Relaxed point defects in Zn2SnSiN4 (Pmn21)

Each is one defect in a periodic cell, named by the atoms that it adds and removes. Nearby atoms may have rearranged, and its site needn't be the most stable one. Unless it was free, the lattice is the bulk crystal's, which may come from another functional.

N in place of one Si atom (N33Si7Sn8Zn16, charge -2, atomic moments summing to 0.8 μB), loosely relaxed in r2SCAN:
64
Lattice="6.3482 5.6235 -5.2562 6.3482 -5.6235 -5.2562 -6.3482 5.6235 -5.2562" pbc="T T T"
N 6.355 3.782 -14.014
N 4.568 6.548 -13.709
Zn 4.749 4.67 -13.121
Si 3.191 7.415 -13.125
N 3.19 1.779 -11.397
N 9.522 1.779 -11.38
N 3.218 7.457 -11.392
N 1.738 4.851 -11.269
N 6.352 2.09 -11.057
N 4.957 4.569 -11.088
Zn 1.564 0.887 -10.497
Zn 4.773 0.906 -10.498
Zn 7.926 0.895 -10.52
Zn 11.138 0.87 -10.479
Sn 3.159 3.645 -10.543
Si 6.362 3.753 -10.491
Zn 4.793 6.511 -10.526
Zn 1.633 6.606 -10.487
Si -0.001 9.381 -10.501
N -0.121 4.511 -9.127
N 6.36 -1.849 -8.765
N 6.347 3.785 -8.745
N 9.516 -2.149 -8.476
N 1.78 0.914 -8.471
N 4.616 0.978 -8.457
N 8.094 1.013 -8.499
N 3.149 3.453 -8.467
N 1.759 6.637 -8.451
N 4.582 6.594 -8.486
N -1.766 6.65 -8.461
N 3.215 -2.137 -8.403
Sn -0.001 2.095 -7.999
Zn 1.587 4.654 -7.961
Zn 1.6 -0.951 -7.858
Zn 7.951 -0.941 -7.934
Si 3.152 1.779 -7.893
Sn 6.36 1.931 -7.861
Zn -1.681 4.7 -7.855
Zn 4.736 4.682 -7.89
Si 3.195 7.438 -7.863
Sn -0.002 7.556 -7.872
Zn 4.82 -0.957 -7.847
N 3.129 1.799 -6.157
N 4.906 4.543 -5.856
N 1.395 4.595 -5.892
N 6.344 -3.767 -5.806
N 1.44 -1.053 -5.821
N 4.9 -0.902 -5.794
N -0.004 2.061 -5.781
N 6.345 2.092 -5.793
N -4.905 4.544 -5.838
N -1.411 4.605 -5.844
Zn 1.539 0.896 -5.262
Sn 3.144 3.647 -5.279
Si -0.003 3.711 -5.255
Sn 3.204 -2.001 -5.229
Zn 4.699 1.023 -5.228
Sn -3.152 3.652 -5.222
N 6.15 -1.153 -5.107
N 3.179 -2.159 -3.171
N 1.763 0.97 -3.23
Zn 1.597 -0.937 -2.61
Si 3.152 1.828 -2.625
Sn 0.001 1.918 -2.535

N in place of one Si atom (N33Si7Sn8Zn16, charge +2, atomic moments summing to 0.7 μB), loosely relaxed in r2SCAN:
64
Lattice="6.3482 5.6235 -5.2562 6.3482 -5.6235 -5.2562 -6.3482 5.6235 -5.2562" pbc="T T T"
N 6.348 3.809 -14.01
N 4.589 6.622 -13.727
Zn 4.749 4.678 -13.127
Si 3.171 7.47 -13.118
N 3.145 1.82 -11.377
N 9.525 1.805 -11.381
N 3.194 7.477 -11.379
N 1.734 4.852 -11.245
N 6.344 2.121 -11.065
N 4.958 4.641 -11.097
Zn 10.988 0.833 -10.465
Zn 1.622 0.926 -10.468
Zn 4.772 0.932 -10.499
Zn 7.898 0.906 -10.514
Sn 3.234 3.669 -10.503
Si 6.345 3.783 -10.492
Zn 1.59 6.624 -10.487
Zn 4.774 6.562 -10.507
Si -0.002 9.409 -10.493
N -0.216 3.697 -9.062
N 6.368 -1.782 -8.796
N 6.339 3.798 -8.751
N 9.534 -2.134 -8.461
N 1.752 0.984 -8.464
N 8.108 1.02 -8.491
N -1.769 6.619 -8.465
N 1.738 6.64 -8.458
N 3.189 -2.109 -8.425
N 4.608 0.969 -8.444
N 3.143 3.475 -8.437
N 4.604 6.635 -8.45
Zn 4.785 -0.954 -7.885
Zn 1.591 -0.946 -7.876
Zn 7.97 -0.92 -7.937
Si 3.181 1.802 -7.857
Sn 0.005 1.891 -7.896
Sn 6.357 1.946 -7.875
Zn -1.651 4.717 -7.897
Zn 4.766 4.694 -7.885
Zn 1.726 4.752 -7.876
Si 3.173 7.474 -7.874
Sn -0.022 7.587 -7.872
N 3.204 1.741 -6.113
N -1.413 4.636 -5.882
N 1.44 4.603 -5.887
N 5.043 -1.208 -5.755
N 1.419 -0.986 -5.836
N 0.007 2.134 -5.85
N 6.344 2.121 -5.807
N -4.936 4.649 -5.827
N 4.919 4.609 -5.849
N 6.261 -3.277 -5.708
Sn 3.182 3.615 -5.264
Si 0.005 3.796 -5.289
Sn 3.083 -1.999 -5.222
Zn 1.562 0.934 -5.227
Zn 4.826 0.885 -5.22
Sn -3.167 3.702 -5.248
N 5.873 -2.127 -5.105
N 3.159 -2.107 -3.176
N 1.698 1.024 -3.168
Zn 1.556 -0.914 -2.606
Si 3.154 1.843 -2.614
Sn -0.034 2.025 -2.631

N in place of one Sn atom (N33Si8Sn7Zn16, charge +1), loosely relaxed in r2SCAN:
64
Lattice="6.3482 5.6235 -5.2562 6.3482 -5.6235 -5.2562 -6.3482 5.6235 -5.2562" pbc="T T T"
N 6.369 3.811 -14.016
Zn 4.864 4.745 -13.114
Si 3.186 7.58 -13.064
N 9.575 1.747 -11.376
N 3.184 1.839 -11.422
N 3.137 7.495 -11.343
N 6.37 2.126 -11.055
N 4.928 4.637 -11.106
N 1.359 4.572 -10.977
Zn 4.753 6.564 -10.609
Zn 7.948 0.922 -10.509
Zn 4.754 0.989 -10.465
Sn 3.176 3.658 -10.501
Si 6.349 3.79 -10.493
Zn 1.555 6.54 -10.482
Si 0.004 9.421 -10.503
Zn 1.592 0.94 -10.432
Zn 11.214 0.949 -10.441
N 6.358 3.819 -8.755
N -0.135 3.433 -8.568
N 1.926 0.913 -8.544
N 8.235 0.979 -8.457
N 4.622 6.597 -8.545
N -1.721 6.662 -8.498
N 3.184 -2.169 -8.387
N 9.559 -2.049 -8.435
N 4.718 0.991 -8.425
N 3.201 3.485 -8.445
N 1.749 6.553 -8.445
N -1.465 1.409 -8.326
Zn 7.923 -0.957 -7.882
Zn 4.764 -0.949 -7.892
Zn 1.579 -0.836 -7.887
Si 3.189 1.784 -7.913
Sn 6.432 1.966 -7.876
Zn 1.592 4.57 -7.897
Zn 4.756 4.684 -7.874
Zn -1.748 4.795 -7.86
Si 3.196 7.403 -7.879
Si -3.145 7.514 -7.891
Sn 0.037 7.587 -7.869
N -0.555 2.36 -7.796
N -0.324 2.333 -6.479
N 3.181 1.833 -6.138
N 6.37 -3.562 -5.881
N 1.422 -1.022 -5.85
N -4.944 4.637 -5.867
N 1.427 4.63 -5.891
N -1.504 4.7 -5.866
N 4.928 -1.058 -5.769
N 6.358 2.131 -5.809
N 4.919 4.656 -5.804
Si -0.048 3.892 -5.409
Sn 3.151 -2.008 -5.286
Zn 1.778 0.808 -5.278
Zn 4.804 0.924 -5.285
Sn 3.174 3.685 -5.259
Si 6.301 -1.983 -5.225
Sn -3.227 3.73 -5.174
N -0.004 3.725 -3.667
N 1.779 1.048 -3.277
N 3.132 -2.061 -3.204
Sn 0.003 1.925 -2.678
Zn 1.571 -0.875 -2.619

N in place of one Sn atom (N33Si8Sn7Zn16, charge -1), loosely relaxed in r2SCAN:
64
Lattice="6.3482 5.6235 -5.2562 6.3482 -5.6235 -5.2562 -6.3482 5.6235 -5.2562" pbc="T T T"
N 6.348 3.804 -14.024
N 4.554 6.635 -13.824
Zn 4.816 4.822 -13.17
Si 3.224 7.464 -13.162
N 3.192 1.807 -11.39
N 9.505 1.807 -11.39
N 3.169 7.445 -11.41
N 6.348 2.123 -11.051
N 4.927 4.612 -11.118
N 1.429 4.61 -11.04
Zn 4.791 6.56 -10.628
Zn 4.765 0.93 -10.48
Zn 7.931 0.93 -10.48
Zn 1.523 0.952 -10.512
Zn 11.174 0.951 -10.513
Sn 3.2 3.651 -10.521
Si 6.348 3.794 -10.507
Zn 1.583 6.563 -10.509
Si 0.001 9.407 -10.507
N 0 3.404 -8.842
N 6.348 3.818 -8.765
N 6.349 -1.599 -8.65
N 1.797 1.009 -8.567
N 4.599 1.044 -8.46
N 8.099 1.044 -8.461
N 3.156 3.522 -8.452
N -1.711 6.608 -8.46
N 1.712 6.607 -8.46
N 4.531 6.585 -8.477
N 3.151 -2.133 -8.423
N 9.546 -2.132 -8.424
N -0.003 2.458 -8.136
Zn 4.688 -0.877 -7.867
Zn 8.01 -0.876 -7.867
Zn 1.533 -0.802 -7.914
Si 3.126 1.839 -7.906
Sn 6.349 1.963 -7.875
Zn 4.763 4.711 -7.878
Si -3.167 7.447 -7.871
Si 3.168 7.446 -7.871
Sn 0.001 7.608 -7.857
Zn -1.754 4.738 -7.782
Zn 1.753 4.736 -7.784
N 3.18 1.822 -6.153
N 6.348 -3.538 -6.036
N 1.421 -1.011 -5.862
N 4.919 -1.013 -5.785
N 6.348 2.113 -5.803
N -4.924 4.606 -5.849
N -1.418 4.611 -5.824
N 1.418 4.611 -5.825
N 4.924 4.606 -5.849
Si 6.348 -1.931 -5.507
Zn 1.558 0.937 -5.372
Sn 3.148 -1.972 -5.265
Zn 4.766 0.94 -5.252
N 0 2.101 -5.23
Sn -3.183 3.655 -5.227
Sn 3.183 3.655 -5.227
Si 0.001 3.801 -5.137
N 3.193 -2.101 -3.196
N 1.818 0.962 -3.221
Sn 0 1.973 -2.96
Zn 1.585 -0.912 -2.622

N in place of one Sn atom (N33Si8Sn7Zn16, charge -3), loosely relaxed in r2SCAN:
64
Lattice="6.3482 5.6235 -5.2562 6.3482 -5.6235 -5.2562 -6.3482 5.6235 -5.2562" pbc="T T T"
N 6.349 3.801 -14.005
N 4.379 6.518 -13.835
Zn 4.795 4.792 -13.149
N 3.189 1.813 -11.385
N 9.508 1.813 -11.386
N 3.153 7.462 -11.403
N 1.444 4.635 -11.081
N 4.923 4.615 -11.1
N 6.348 2.134 -11.047
Zn 4.786 6.576 -10.638
Zn 4.761 0.929 -10.476
Zn 7.936 0.929 -10.476
Zn 1.478 0.992 -10.454
Zn 11.219 0.992 -10.454
Sn 3.183 3.656 -10.503
Si 6.348 3.802 -10.494
Zn 1.586 6.563 -10.49
Si 0 9.421 -10.488
N 0.001 3.572 -8.884
N 6.349 3.856 -8.753
N 6.349 -1.592 -8.655
N 1.969 0.895 -8.579
N 4.658 1.067 -8.451
N 8.038 1.067 -8.452
N 4.529 6.585 -8.482
N 3.162 -2.15 -8.43
N 9.535 -2.151 -8.43
N 0 2.331 -8.436
N 3.149 3.52 -8.435
N -1.717 6.598 -8.448
N 1.718 6.598 -8.448
Zn 4.687 -0.865 -7.868
Zn 8.01 -0.864 -7.868
Zn 1.554 -0.831 -7.892
Si 3.165 1.825 -7.906
Si 9.532 1.825 -7.907
Zn -1.511 4.621 -7.855
Zn 1.512 4.621 -7.855
Zn 4.726 4.721 -7.871
Si -3.164 7.433 -7.869
Si 3.165 7.433 -7.869
Sn 0 7.584 -7.855
Sn 6.348 2.008 -7.845
N 6.348 -3.493 -6.06
N 3.195 1.839 -6.146
N 1.425 -1.008 -5.843
N 4.905 -0.989 -5.825
N 6.348 2.129 -5.772
N -4.935 4.621 -5.843
N -1.419 4.611 -5.826
N 1.42 4.611 -5.826
N 4.935 4.621 -5.844
Si 6.349 -1.898 -5.427
Zn 1.562 0.953 -5.381
Sn 3.165 -1.967 -5.247
Zn 4.763 0.94 -5.234
N 0 2.106 -5.189
Sn -3.187 3.681 -5.231
Sn 3.188 3.681 -5.23
Si 0 3.81 -5.136
N 3.2 -2.103 -3.18
N 1.821 0.961 -3.226
Sn 0.001 1.975 -2.94
Zn 1.623 -0.903 -2.614

N in place of one Sn atom (N33Si8Sn7Zn16, charge -5), loosely relaxed in r2SCAN:
64
Lattice="6.3482 5.6235 -5.2562 6.3482 -5.6235 -5.2562 -6.3482 5.6235 -5.2562" pbc="T T T"
N 4.4 6.522 -13.843
Zn 4.808 4.79 -13.163
N 3.179 1.84 -11.385
N 9.5 1.829 -11.389
N 3.158 7.428 -11.426
N 1.463 4.647 -11.162
N 6.326 2.107 -11.07
N 4.926 4.607 -11.118
Zn 1.452 0.997 -10.599
Zn 4.763 6.55 -10.594
Zn 4.711 0.943 -10.463
Zn 7.934 0.923 -10.502
Zn 11.212 1.017 -10.459
Sn 3.16 3.677 -10.507
Si 6.344 3.777 -10.522
Zn 1.59 6.518 -10.462
Si 0.002 9.387 -10.502
N -0.061 4.156 -8.939
N 6.343 3.815 -8.782
N -0.024 9.36 -8.763
N 1.91 0.767 -8.724
N 6.339 -1.534 -8.647
N 4.54 1.078 -8.453
N 8.015 1.073 -8.48
N 3.204 3.53 -8.466
N 9.518 -2.133 -8.426
N -1.777 6.604 -8.422
N 1.744 6.594 -8.438
N 4.542 6.566 -8.447
Zn 1.588 -0.987 -7.957
Zn 4.654 -0.84 -7.896
Zn 8.013 -0.847 -7.884
Si 9.523 1.806 -7.935
Sn 6.282 1.962 -7.861
Zn 1.466 4.378 -7.86
Zn -1.563 4.568 -7.877
Zn 4.741 4.693 -7.868
Si 3.163 7.417 -7.87
Sn -0.012 7.495 -7.882
Si 2.991 1.865 -7.841
N 1.234 1.715 -7.664
N 3.329 1.84 -6.079
N 6.32 -3.416 -5.988
N 1.412 -1.04 -5.893
N 4.855 -0.976 -5.924
N -4.934 4.584 -5.869
Zn 1.374 1.022 -5.801
N 6.38 2.102 -5.786
N -1.435 4.635 -5.824
N 1.413 4.598 -5.815
N 4.948 4.623 -5.837
Sn 3.171 -1.94 -5.257
Si 6.325 -1.779 -5.299
Sn -3.177 3.648 -5.284
Zn 4.788 0.889 -5.184
Sn 3.191 3.662 -5.222
N -0.082 2.141 -5.116
Si -0.023 3.834 -5.116
N 3.137 -2.122 -3.194
N -3.151 3.438 -3.227
N 1.768 0.981 -3.148
Sn -0.01 2.029 -2.915
Zn 1.581 -0.906 -2.658
Si 3.15 1.826 -2.611

N in place of one Sn atom (N33Si8Sn7Zn16, charge +2, atomic moments summing to 0.7 μB), loosely relaxed in r2SCAN:
64
Lattice="6.3482 5.6235 -5.2562 6.3482 -5.6235 -5.2562 -6.3482 5.6235 -5.2562" pbc="T T T"
N 6.363 3.821 -14.012
Zn 4.852 4.744 -13.11
Si 3.179 7.571 -13.072
N 3.182 1.837 -11.404
N 9.568 1.758 -11.382
N 3.134 7.477 -11.353
N 6.37 2.133 -11.056
N 4.927 4.642 -11.106
N 1.355 4.573 -10.973
Zn 4.755 6.565 -10.611
Zn 1.58 0.946 -10.495
Zn 7.946 0.925 -10.515
Zn 4.776 0.987 -10.488
Sn 3.177 3.675 -10.513
Si 6.345 3.795 -10.494
Zn 1.548 6.54 -10.483
Si -0.002 9.423 -10.5
Zn 11.197 0.949 -10.449
N 6.349 3.819 -8.754
N 2.03 0.856 -8.586
N -0.125 3.425 -8.573
N 8.218 0.977 -8.463
N 4.61 6.61 -8.548
N -1.73 6.664 -8.495
N 3.178 -2.143 -8.397
N 9.552 -2.051 -8.421
N 4.7 0.981 -8.434
N 3.184 3.491 -8.448
N 1.742 6.567 -8.448
N -1.468 1.402 -8.335
Zn 4.791 -0.968 -7.883
Zn 7.918 -0.956 -7.877
Zn 1.591 -0.902 -7.875
Si 3.269 1.841 -7.874
Sn 6.434 1.969 -7.881
Zn 1.587 4.596 -7.89
Zn 4.754 4.701 -7.868
Zn -1.75 4.796 -7.863
Si 3.186 7.416 -7.881
Si -3.151 7.512 -7.881
Sn 0.028 7.589 -7.87
N -0.561 2.357 -7.8
N -0.32 2.325 -6.484
N 3.16 1.839 -6.131
N 6.371 -3.567 -5.87
N 1.421 -1.012 -5.855
N 1.428 4.63 -5.889
N -1.501 4.696 -5.87
N 4.926 -1.057 -5.774
N 6.349 2.134 -5.818
N -4.936 4.638 -5.848
N 4.913 4.655 -5.804
Si -0.044 3.89 -5.409
Sn 3.151 -2.008 -5.278
Zn 4.805 0.921 -5.276
Si 6.298 -1.979 -5.222
Zn 1.786 0.796 -5.237
Sn -3.212 3.704 -5.195
Sn 3.168 3.698 -5.239
N -0.003 3.723 -3.666
N 1.773 1.043 -3.257
N 3.13 -2.063 -3.199
Sn -0.006 1.924 -2.677
Zn 1.567 -0.882 -2.612

N in place of one Sn atom (N33Si8Sn7Zn16, charge -2, atomic moments summing to 0.7 μB), loosely relaxed in r2SCAN:
64
Lattice="6.3482 5.6235 -5.2562 6.3482 -5.6235 -5.2562 -6.3482 5.6235 -5.2562" pbc="T T T"
N 6.348 3.802 -14.016
N 4.458 6.579 -13.835
Zn 4.804 4.809 -13.162
N 3.195 1.808 -11.391
N 9.501 1.809 -11.391
N 3.159 7.447 -11.409
N 6.349 2.125 -11.055
N 1.436 4.614 -11.062
N 4.925 4.61 -11.111
Zn 4.79 6.565 -10.635
Zn 4.765 0.927 -10.48
Zn 7.932 0.926 -10.481
Zn 1.516 0.96 -10.493
Zn 11.18 0.96 -10.493
Sn 3.193 3.65 -10.512
Si 6.348 3.794 -10.503
Zn 1.582 6.557 -10.501
Si 0 9.41 -10.5
N 0.001 3.625 -8.835
N 6.348 3.832 -8.761
N 6.349 -1.607 -8.649
N 1.893 0.954 -8.58
N 4.638 1.049 -8.458
N 8.059 1.049 -8.459
N -1.711 6.598 -8.454
N 1.712 6.597 -8.454
N 4.531 6.585 -8.48
N 3.156 -2.146 -8.435
N 9.541 -2.146 -8.435
N 3.164 3.519 -8.445
N -0.001 2.501 -8.247
Zn 4.69 -0.877 -7.865
Zn 8.008 -0.876 -7.865
Zn 1.545 -0.815 -7.906
Si 3.154 1.827 -7.912
Si 9.543 1.828 -7.912
Sn 6.349 1.986 -7.859
Zn 4.748 4.716 -7.877
Si -3.164 7.437 -7.872
Si 3.165 7.437 -7.872
Sn 0.001 7.6 -7.86
Zn -1.638 4.676 -7.826
Zn 1.638 4.676 -7.826
N 3.189 1.824 -6.152
N 6.348 -3.519 -6.015
N 1.423 -1.013 -5.855
N -4.929 4.607 -5.851
N 4.929 4.607 -5.85
N 4.913 -1.009 -5.806
N 6.348 2.117 -5.788
N -1.42 4.607 -5.824
N 1.42 4.607 -5.824
Si 6.348 -1.916 -5.431
Zn 1.558 0.943 -5.379
Sn 3.155 -1.973 -5.256
Zn 4.766 0.934 -5.245
N 0 2.101 -5.204
Sn -3.186 3.661 -5.235
Sn 3.186 3.661 -5.235
Si 0 3.802 -5.135
N 3.185 -2.104 -3.189
N 1.819 0.961 -3.224
Sn 0 1.965 -2.937
Zn 1.601 -0.907 -2.621

N in place of one Sn atom (N33Si8Sn7Zn16, charge -4, atomic moments summing to 0.8 μB), loosely relaxed in r2SCAN:
64
Lattice="6.3482 5.6235 -5.2562 6.3482 -5.6235 -5.2562 -6.3482 5.6235 -5.2562" pbc="T T T"
N 4.416 6.531 -13.84
Zn 4.793 4.793 -13.165
N 3.168 1.824 -11.382
N 9.492 1.839 -11.394
N 3.149 7.433 -11.427
N 6.327 2.117 -11.072
N 1.449 4.647 -11.144
N 4.921 4.611 -11.121
Zn 1.456 0.979 -10.607
Zn 4.759 6.557 -10.602
Zn 4.726 0.938 -10.478
Zn 7.933 0.929 -10.502
Zn 11.195 1.014 -10.465
Sn 3.159 3.681 -10.528
Si 6.338 3.786 -10.522
Zn 1.579 6.536 -10.483
N -0.021 3.979 -8.885
N 6.34 3.823 -8.782
N -0.033 9.372 -8.768
N 6.338 -1.545 -8.653
N 1.902 0.792 -8.647
N 3.188 -2.163 -8.483
N 4.56 1.078 -8.462
N 8.022 1.064 -8.48
N 3.191 3.541 -8.478
N 4.533 6.582 -8.459
N 9.516 -2.148 -8.431
N -1.774 6.591 -8.434
N 1.73 6.61 -8.449
Zn 1.577 -1.021 -7.944
Zn 8.005 -0.856 -7.875
Zn 4.676 -0.846 -7.875
Si 9.528 1.808 -7.937
Si 3.059 1.895 -7.875
Sn 6.301 1.97 -7.872
Zn -1.532 4.548 -7.891
Zn 1.498 4.522 -7.883
Zn 4.742 4.709 -7.878
Si 3.158 7.432 -7.874
Sn -0.029 7.515 -7.88
N 1.236 1.658 -7.682
N 3.263 1.826 -6.109
N 6.325 -3.44 -5.987
N 1.41 -1.021 -5.892
N 4.873 -0.981 -5.891
N -4.94 4.6 -5.851
N 6.351 2.109 -5.797
N -1.431 4.634 -5.831
N 1.412 4.608 -5.826
N 4.931 4.615 -5.849
Zn 1.423 1.012 -5.649
Si 6.334 -1.813 -5.276
Sn -3.173 3.652 -5.291
Sn 3.17 -1.94 -5.248
Zn 4.766 0.9 -5.204
Sn 3.176 3.671 -5.227
Si 6.336 3.769 -5.249
N -0.072 2.138 -5.141
Si -0.019 3.836 -5.125
N 3.135 -2.118 -3.188
N 1.766 0.972 -3.18
Sn -0.014 2.027 -2.912
Zn 1.583 -0.909 -2.649
Si 3.148 1.811 -2.617

Zn in place of one N atom (N31Si8Sn8Zn17, charge +3), loosely relaxed in r2SCAN:
64
Lattice="6.3482 5.6235 -5.2562 6.3482 -5.6235 -5.2562 -6.3482 5.6235 -5.2562" pbc="T T T"
N 6.345 3.805 -14.018
N 4.655 6.684 -13.724
Zn 4.811 4.75 -13.126
Si 3.201 7.464 -13.128
N 3.162 1.773 -11.379
N 9.521 1.775 -11.391
N 3.176 7.439 -11.392
N 4.92 4.6 -11.099
N 6.346 2.108 -11.034
N 1.379 4.591 -11.011
Zn 4.75 6.52 -10.577
Zn 1.565 0.901 -10.506
Zn 4.77 0.943 -10.473
Zn 11.117 0.901 -10.509
Zn 7.922 0.95 -10.464
Sn 3.203 3.621 -10.512
Si 6.346 3.779 -10.49
Zn 1.59 6.609 -10.549
Si 0 9.4 -10.501
Zn 0.114 4.674 -9.177
N 6.349 3.802 -8.746
N 6.346 -1.867 -8.594
N 4.578 1.009 -8.452
N 1.688 1.062 -8.466
N 1.68 6.547 -8.46
N 4.517 6.549 -8.533
N -1.698 6.563 -8.456
N 3.105 -2.161 -8.412
N 9.583 -2.158 -8.386
N 8.111 1.012 -8.441
N 3.148 3.505 -8.439
Zn 4.622 -0.908 -8.001
Zn 8.065 -0.906 -8.011
Zn 1.536 -0.877 -7.876
Si 3.147 1.837 -7.869
Sn 6.341 1.951 -7.876
Sn -0.003 2.153 -7.864
Zn 4.761 4.655 -7.868
Si -3.164 7.418 -7.86
Si 3.154 7.421 -7.872
Sn -0.009 7.627 -7.828
Zn -1.817 4.729 -7.645
Zn 1.9 4.751 -7.568
Si 6.332 -1.954 -6.119
N 3.176 1.808 -6.133
N 6.341 -3.616 -6.033
N 1.421 -1.025 -5.847
N 4.943 -1.027 -5.8
N 6.343 2.106 -5.806
N -4.927 4.607 -5.843
N 4.923 4.606 -5.839
N 0.001 2.127 -5.743
N -1.438 4.61 -5.705
N 1.455 4.608 -5.667
Sn 3.144 -1.997 -5.261
Zn 1.597 0.893 -5.32
Zn 4.76 0.959 -5.273
Sn -3.219 3.64 -5.209
Sn 3.234 3.619 -5.183
Si 0.001 3.775 -5.141
N 1.824 0.927 -3.275
N 3.205 -2.12 -3.191
Sn -0.002 1.713 -2.85
Zn 1.597 -0.97 -2.616

Zn in place of one N atom (N31Si8Sn8Zn17, charge -1), loosely relaxed in r2SCAN:
64
Lattice="6.3482 5.6235 -5.2562 6.3482 -5.6235 -5.2562 -6.3482 5.6235 -5.2562" pbc="T T T"
N 6.348 3.818 -14.005
N 4.537 6.585 -13.885
Zn 4.734 4.713 -13.163
Si 3.226 7.462 -13.151
N 3.158 1.83 -11.395
N 9.538 1.83 -11.396
N 3.279 7.436 -11.386
N 4.879 4.48 -11.129
N 1.447 4.666 -11.102
N 6.348 2.103 -11.049
Zn 1.525 0.926 -10.651
Zn 11.171 0.926 -10.652
Zn 4.724 1.041 -10.457
Zn 7.972 1.042 -10.457
Sn 3.116 3.627 -10.478
Si 6.348 3.753 -10.502
Zn 1.594 6.58 -10.502
Si 0 9.391 -10.487
Zn 4.585 6.264 -10.38
N 0 3.772 -8.877
N 6.348 3.813 -8.76
N 6.349 -1.535 -8.663
N 1.811 0.962 -8.628
N 3.189 -2.134 -8.459
N 9.507 -2.135 -8.459
N -1.717 6.639 -8.47
N 1.719 6.639 -8.47
N 4.586 1.065 -8.433
N 8.111 1.065 -8.433
N 3.131 3.514 -8.41
N 4.51 6.565 -8.401
Sn 0 1.87 -8.017
Zn 1.615 -0.91 -7.906
Si 3.123 1.839 -7.894
Sn 6.348 1.96 -7.861
Zn -1.523 4.689 -7.888
Zn 1.523 4.69 -7.888
Zn 4.744 4.665 -7.856
Si -3.14 7.46 -7.865
Si 3.142 7.461 -7.866
Sn 0.001 7.595 -7.859
Zn 4.688 -0.867 -7.844
Zn 8.009 -0.867 -7.844
N 3.069 1.813 -6.13
N 6.348 -3.458 -6.028
N 1.468 -1.143 -5.871
N 4.901 -0.958 -5.846
N 6.348 2.105 -5.796
N -4.921 4.572 -5.841
N 4.922 4.572 -5.841
N -1.47 4.809 -5.832
N 1.47 4.81 -5.833
Zn 0.001 1.98 -5.65
Si 6.348 -1.833 -5.35
Sn -3.123 3.694 -5.259
Sn 3.123 3.694 -5.26
Sn 3.232 -1.997 -5.222
Zn 4.754 0.957 -5.246
Si 0.001 4.105 -5.17
Zn 1.764 0.641 -5.123
N 3.218 -2.109 -3.153
N 1.839 0.942 -3.145
Sn 0 2.006 -2.955
Zn 1.604 -0.958 -2.6

Zn in place of one N atom (N31Si8Sn8Zn17, charge -3), loosely relaxed in r2SCAN:
64
Lattice="6.3482 5.6235 -5.2562 6.3482 -5.6235 -5.2562 -6.3482 5.6235 -5.2562" pbc="T T T"
N 4.502 6.554 -13.876
Zn 4.754 4.666 -13.141
Si 3.19 7.445 -13.134
N 3.142 1.79 -11.396
N 9.514 1.83 -11.362
N 3.196 7.397 -11.387
N 4.846 4.53 -11.093
N 1.417 4.651 -11.111
N 6.377 2.224 -10.92
Zn 1.484 0.881 -10.656
Zn 11.147 0.912 -10.648
Zn 4.711 0.996 -10.456
Sn 3.092 3.611 -10.504
Si 6.331 3.848 -10.453
Zn 1.553 6.594 -10.473
Zn 7.966 1.031 -10.443
Si -0.02 9.324 -10.43
Zn 4.464 6.291 -10.338
N -0.005 3.723 -8.91
N 6.335 -1.438 -8.783
N 6.317 3.882 -8.71
N -0.059 9.263 -8.686
N 1.763 0.933 -8.617
N -1.852 6.652 -8.583
N 4.554 1.042 -8.451
N 3.112 -2.165 -8.38
N 9.456 -2.134 -8.39
N 8.073 1.076 -8.436
N 3.124 3.476 -8.442
N 1.682 6.597 -8.45
N 4.457 6.553 -8.359
Sn -0.033 1.85 -8.016
Zn -1.591 4.67 -7.954
Zn 1.533 -0.994 -7.923
Zn 4.641 -0.912 -7.899
Zn 7.96 -0.848 -7.852
Si 3.089 1.811 -7.908
Sn 6.314 1.986 -7.897
Zn 1.532 4.656 -7.877
Zn 4.7 4.661 -7.801
Si 3.077 7.451 -7.834
Sn -0.103 7.331 -7.667
N -0.687 5.433 -6.405
N 3.052 1.785 -6.154
N 6.321 -3.467 -6.073
N 4.884 -0.988 -5.878
N 1.424 -1.018 -5.839
N 6.306 2.065 -5.83
N 4.926 4.543 -5.793
N -5.019 4.551 -5.794
N 1.713 4.772 -5.824
Zn -0.25 2.163 -5.654
Si 6.327 -1.863 -5.37
Zn 4.731 0.925 -5.294
Sn -3.052 3.786 -5.265
Si 0.094 4.32 -5.349
Sn 3.17 -1.96 -5.25
Zn 1.624 0.792 -5.152
Sn 3.208 3.612 -5.187
N 3.184 -2.12 -3.168
N 1.741 0.961 -3.147
Sn -0.074 2.062 -3.006
Si 3.137 1.817 -2.621
Zn 1.581 -0.941 -2.524
